Relaxed structures: Pnnm OsSb2(010) on Pn-3m Cu2O(110)

4 cells of OsSb2(010) on 3 of Cu2O(110), with [100] along [1-10]; the film is strained by +0.8% and −1.4% in the plane and +0.0% along its normal. The learned potential PET-MAD placed the film on the substrate, for up to three pairs of terminations. DFT then relaxed up to 6 Å on each side of the interface, with the rest of the substrate held and the rest of the film rigid, and the same atoms of each slab alone.

The interface (96 Cu, 48 O, 28 Os and 56 Sb atoms), relaxed in r2SCAN+rVV10:
228
Lattice="0 5.996 0 -12.7194 0 0 0 0 60.48" pbc="T T F"
Cu -10.902 3.002 7.274
Cu -6.662 3.002 7.274
Cu -2.422 3.002 7.274
O -12.67 3.002 7.927
O -8.43 3.002 7.927
O -4.191 3.002 7.927
O -10.474 0.005 7.956
O -6.235 0.005 7.956
O -1.995 0.005 7.956
Cu -9.356 1.411 8.085
Cu -5.117 1.411 8.085
Cu -0.877 1.411 8.085
Cu -9.355 4.595 8.089
Cu -5.115 4.595 8.089
Cu -0.875 4.595 8.089
Cu -11.576 0.005 9.403
Cu -7.337 0.005 9.403
Cu -3.097 0.005 9.403
Cu -11.796 2.997 9.59
Cu -7.556 2.997 9.59
Cu -3.316 2.997 9.59
O -12.669 0.005 10.903
O -8.429 0.005 10.903
O -4.189 0.005 10.903
Cu -9.479 1.518 10.946
Cu -5.24 1.518 10.946
Cu -1 1.518 10.946
Cu -9.476 4.486 10.941
Cu -5.236 4.486 10.941
Cu -0.996 4.486 10.941
O -10.566 3.004 10.97
O -6.327 3.004 10.97
O -2.087 3.004 10.97
Cu -11.659 0 12.425
Cu -7.42 0 12.425
Cu -3.18 0 12.425
Cu -11.659 2.998 12.425
Cu -7.42 2.998 12.425
Cu -3.18 2.998 12.425
O -10.6 0 13.924
O -6.36 0 13.924
O -2.12 0 13.924
Cu -9.54 1.499 13.924
Cu -5.3 1.499 13.924
Cu -1.06 1.499 13.924
O -8.48 2.998 13.924
O -4.24 2.998 13.924
O 0 2.998 13.924
Cu -9.54 4.497 13.924
Cu -5.3 4.497 13.924
Cu -1.06 4.497 13.924
Cu -11.659 0 15.423
Cu -7.42 0 15.423
Cu -3.18 0 15.423
Cu -11.659 2.998 15.423
Cu -7.42 2.998 15.423
Cu -3.18 2.998 15.423
O -8.48 0 16.922
O -4.24 0 16.922
O 0 0 16.922
Cu -9.54 1.499 16.922
Cu -5.3 1.499 16.922
Cu -1.06 1.499 16.922
O -10.6 2.998 16.922
O -6.36 2.998 16.922
O -2.12 2.998 16.922
Cu -9.54 4.497 16.922
Cu -5.3 4.497 16.922
Cu -1.06 4.497 16.922
Cu -11.659 0 18.421
Cu -7.42 0 18.421
Cu -3.18 0 18.421
Cu -11.659 2.998 18.421
Cu -7.42 2.998 18.421
Cu -3.18 2.998 18.421
O -10.6 0 19.92
O -6.36 0 19.92
O -2.12 0 19.92
Cu -9.54 1.499 19.92
Cu -5.3 1.499 19.92
Cu -1.06 1.499 19.92
O -8.48 2.998 19.92
O -4.24 2.998 19.92
O 0 2.998 19.92
Cu -9.54 4.497 19.92
Cu -5.3 4.497 19.92
Cu -1.06 4.497 19.92
Cu -11.659 0 21.419
Cu -7.42 0 21.419
Cu -3.18 0 21.419
Cu -11.659 2.998 21.419
Cu -7.42 2.998 21.419
Cu -3.18 2.998 21.419
O -8.48 0 22.918
O -4.24 0 22.918
O 0 0 22.918
Cu -9.54 1.499 22.918
Cu -5.3 1.499 22.918
Cu -1.06 1.499 22.918
O -10.6 2.998 22.918
O -6.36 2.998 22.918
O -2.12 2.998 22.918
Cu -9.54 4.497 22.918
Cu -5.3 4.497 22.918
Cu -1.06 4.497 22.918
Cu -11.659 0 24.417
Cu -7.42 0 24.417
Cu -3.18 0 24.417
Cu -11.659 2.998 24.417
Cu -7.42 2.998 24.417
Cu -3.18 2.998 24.417
O -6.328 0.013 25.867
Cu -9.548 1.478 25.908
Cu -5.296 1.521 25.901
Cu -1.039 1.487 25.891
O -12.701 2.984 25.913
O -8.487 2.98 25.899
O -4.248 3.014 25.905
Cu -9.548 4.489 25.9
Cu -5.295 4.503 25.908
Cu -1.024 4.492 25.934
O -10.625 5.984 25.934
O -2.089 5.982 25.895
Cu -3.215 0.021 27.344
Cu -3.042 2.98 27.283
Cu -11.602 2.951 27.384
Cu -7.313 5.926 27.402
Cu -7.519 2.971 27.469
Cu -11.574 5.98 27.526
O -1.846 2.909 28.609
Cu -9.47 4.447 28.626
O -4.39 0.02 28.732
Cu -9.36 1.39 28.799
Cu -5.504 1.471 28.773
O -10.452 2.874 28.777
Cu -0.802 4.417 28.753
Cu -5.415 4.452 28.766
Cu -0.989 1.332 28.945
O -8.316 5.869 28.91
O -6.557 2.963 29.036
O -12.492 5.94 29.118
Cu -3.475 0.795 30.229
Cu -10.987 0.329 30.335
Cu -7.878 5.518 30.755
Sb -3.822 3.628 31.006
Sb -10.484 3.578 31.112
Sb -7.128 3.04 31.173
Sb -0.761 3.606 31.239
Os -9.159 1.592 32.021
Os -2.214 1.695 32.15
Os -12.029 1.697 32.239
Os -5.112 1.718 32.196
Sb -7.103 0.073 33.013
Sb -10.449 5.692 33.122
Sb -3.864 5.652 33.052
Sb -0.791 5.746 33.113
Sb -8.772 2.725 34.424
Sb -5.526 2.75 34.499
Sb -2.39 2.728 34.538
Sb -11.937 2.726 34.58
Os -7.164 4.65 35.378
Os -10.333 4.617 35.489
Os -3.943 4.634 35.486
Os -0.793 4.63 35.489
Sb -11.921 0.545 36.41
Sb -8.741 0.545 36.41
Sb -5.561 0.545 36.41
Sb -2.381 0.545 36.41
Sb -10.331 3.543 37.866
Sb -7.151 3.543 37.866
Sb -3.971 3.543 37.866
Sb -0.791 3.543 37.866
Os -11.92 1.629 38.813
Os -8.741 1.629 38.813
Os -5.561 1.629 38.813
Os -2.381 1.629 38.813
Sb -10.331 5.712 39.761
Sb -7.151 5.712 39.761
Sb -3.971 5.712 39.761
Sb -0.791 5.712 39.761
Sb -11.921 2.714 41.217
Sb -8.741 2.714 41.217
Sb -5.561 2.714 41.217
Sb -2.381 2.714 41.217
Os -10.331 4.628 42.164
Os -7.151 4.628 42.164
Os -3.971 4.628 42.164
Os -0.791 4.628 42.164
Sb -11.921 0.545 43.112
Sb -8.741 0.545 43.112
Sb -5.561 0.545 43.112
Sb -2.381 0.545 43.112
Sb -10.331 3.543 44.568
Sb -7.151 3.543 44.568
Sb -3.971 3.543 44.568
Sb -0.791 3.543 44.568
Os -11.92 1.629 45.516
Os -8.741 1.629 45.516
Os -5.561 1.629 45.516
Os -2.381 1.629 45.516
Sb -10.331 5.712 46.463
Sb -7.151 5.712 46.463
Sb -3.971 5.712 46.463
Sb -0.791 5.712 46.463
Sb -11.921 2.714 47.919
Sb -8.741 2.714 47.919
Sb -5.561 2.714 47.919
Sb -2.381 2.714 47.919
Os -10.334 4.61 48.872
Os -7.154 4.61 48.872
Os -3.974 4.61 48.872
Os -0.794 4.61 48.872
Sb -11.922 0.526 49.771
Sb -8.743 0.526 49.771
Sb -5.563 0.526 49.771
Sb -2.383 0.526 49.771
Sb -10.332 3.545 51.349
Sb -7.152 3.545 51.349
Sb -3.972 3.545 51.349
Sb -0.792 3.545 51.349
Os -11.922 1.544 52.066
Os -8.742 1.544 52.066
Os -5.562 1.544 52.066
Os -2.382 1.544 52.066
Sb -10.334 5.81 53.299
Sb -7.154 5.81 53.299
Sb -3.974 5.81 53.299
Sb -0.794 5.81 53.299

The strained slab of Pnnm OsSb2(010) alone (28 Os and 56 Sb atoms), relaxed in r2SCAN+rVV10:
84
Lattice="0 5.996 0 -12.7194 0 0 0 0 35.84" pbc="T T F"
Sb -10.322 3.409 6.802
Sb -7.142 3.409 6.802
Sb -3.962 3.409 6.802
Sb -0.783 3.409 6.802
Os -11.912 1.634 8.008
Os -8.732 1.634 8.008
Os -5.553 1.634 8.008
Os -2.373 1.634 8.008
Sb -10.322 5.639 8.764
Sb -7.142 5.639 8.764
Sb -3.963 5.639 8.764
Sb -0.783 5.639 8.764
Sb -11.912 2.669 10.291
Sb -8.733 2.669 10.291
Sb -5.553 2.669 10.291
Sb -2.373 2.669 10.291
Os -10.323 4.573 11.211
Os -7.143 4.573 11.211
Os -3.963 4.573 11.211
Os -0.783 4.573 11.211
Sb -11.913 0.479 12.163
Sb -8.733 0.479 12.163
Sb -5.553 0.479 12.163
Sb -2.373 0.479 12.163
Sb -10.323 3.477 13.619
Sb -7.143 3.477 13.619
Sb -3.963 3.477 13.619
Sb -0.783 3.477 13.619
Os -11.912 1.563 14.566
Os -8.732 1.563 14.566
Os -5.553 1.563 14.566
Os -2.373 1.563 14.566
Sb -10.323 5.646 15.514
Sb -7.143 5.646 15.514
Sb -3.963 5.646 15.514
Sb -0.783 5.646 15.514
Sb -11.912 2.648 16.97
Sb -8.732 2.648 16.97
Sb -5.553 2.648 16.97
Sb -2.373 2.648 16.97
Os -10.322 4.561 17.917
Os -7.143 4.561 17.917
Os -3.963 4.561 17.917
Os -0.783 4.561 17.917
Sb -11.913 0.479 18.865
Sb -8.733 0.479 18.865
Sb -5.553 0.479 18.865
Sb -2.373 0.479 18.865
Sb -10.323 3.477 20.321
Sb -7.143 3.477 20.321
Sb -3.963 3.477 20.321
Sb -0.783 3.477 20.321
Os -11.912 1.563 21.268
Os -8.732 1.563 21.268
Os -5.553 1.563 21.268
Os -2.373 1.563 21.268
Sb -10.323 5.646 22.216
Sb -7.143 5.646 22.216
Sb -3.963 5.646 22.216
Sb -0.783 5.646 22.216
Sb -11.912 2.648 23.672
Sb -8.732 2.648 23.672
Sb -5.553 2.648 23.672
Sb -2.373 2.648 23.672
Os -10.325 4.543 24.624
Os -7.146 4.543 24.624
Os -3.966 4.543 24.624
Os -0.786 4.543 24.624
Sb -11.914 0.459 25.524
Sb -8.735 0.459 25.524
Sb -5.555 0.459 25.524
Sb -2.375 0.459 25.524
Sb -10.324 3.479 27.102
Sb -7.144 3.479 27.102
Sb -3.964 3.479 27.102
Sb -0.784 3.479 27.102
Os -11.914 1.478 27.819
Os -8.734 1.478 27.819
Os -5.554 1.478 27.819
Os -2.374 1.478 27.819
Sb -10.325 5.744 29.052
Sb -7.146 5.744 29.052
Sb -3.966 5.744 29.052
Sb -0.786 5.744 29.052
